Relaxed structures from a DFT study of SiH3(NMe2) adsorbed on bare GaAs(110)

They can include metastable forms and reference structures, such as a clean host or a free molecule. Learned potentials proposed many of the starting structures, and made any amorphous part.

A slab (As30C2Ga30H9NSi), relaxed in r2SCAN+rVV10 with the first 24 atoms held:
73
Lattice="11.9803 0 0 0 11.2952 0 0 0 29" pbc="T T F"
As 1.997 1.584 5
As 5.99 1.583 5.001
As 9.984 1.584 5
As 1.997 7.231 5
As 5.99 7.231 5
As 9.984 7.231 5
Ga 0 0.397 5.671
Ga 3.993 0.396 5.671
Ga 7.987 0.396 5.671
Ga 0 6.044 5.671
Ga 3.993 6.044 5.671
Ga 7.987 6.044 5.671
Ga 1.996 2.787 7.159
Ga 5.99 2.787 7.159
Ga 9.984 2.787 7.159
As 0 4.211 7.239
As 3.993 4.21 7.239
As 7.987 4.21 7.239
Ga 1.997 8.434 7.158
Ga 5.99 8.434 7.159
Ga 9.984 8.434 7.158
As 0 9.858 7.238
As 3.994 9.858 7.238
As 7.987 9.858 7.238
As 1.996 1.427 9.23
As 5.991 1.428 9.23
As 9.984 1.433 9.233
Ga 0.001 5.646 9.235
Ga 7.987 5.647 9.233
Ga 3.994 5.651 9.225
As 1.996 7.082 9.233
As 5.992 7.082 9.233
As 9.985 7.081 9.234
Ga 3.994 11.288 9.235
Ga 7.989 11.292 9.232
Ga 11.979 11.291 9.233
As 0.004 4.214 11.234
As 3.992 4.223 11.199
As 7.985 4.214 11.231
As 3.997 9.848 11.228
As 0.006 9.858 11.227
As 7.984 9.857 11.226
Ga 2.007 2.796 11.29
Ga 5.981 2.799 11.288
Ga 9.984 2.795 11.3
Ga 1.999 8.424 11.313
Ga 5.993 8.419 11.317
Ga 9.985 8.441 11.304
Ga 3.996 0.391 12.784
Ga 7.992 0.4 12.784
Ga 11.979 0.4 12.787
Ga 0.002 6.05 12.803
Ga 7.981 6.05 12.799
Ga 3.988 5.934 12.913
As 5.991 1.588 13.449
As 2.003 1.585 13.452
As 9.985 1.59 13.463
As 1.996 7.234 13.465
As 5.985 7.225 13.466
As 9.981 7.235 13.462
H 3.948 4.652 14.291
H 2.146 4.441 15.847
Si 3.599 4.701 15.802
H 4.001 6.066 16.205
H 4.547 1.484 16.255
H 6.495 3.123 16.355
H 2.932 2.101 16.642
N 4.451 3.55 16.705
C 3.99 2.184 16.89
H 6.145 4.779 16.886
C 5.861 3.733 17.01
H 4.128 1.884 17.934
H 6.06 3.445 18.047
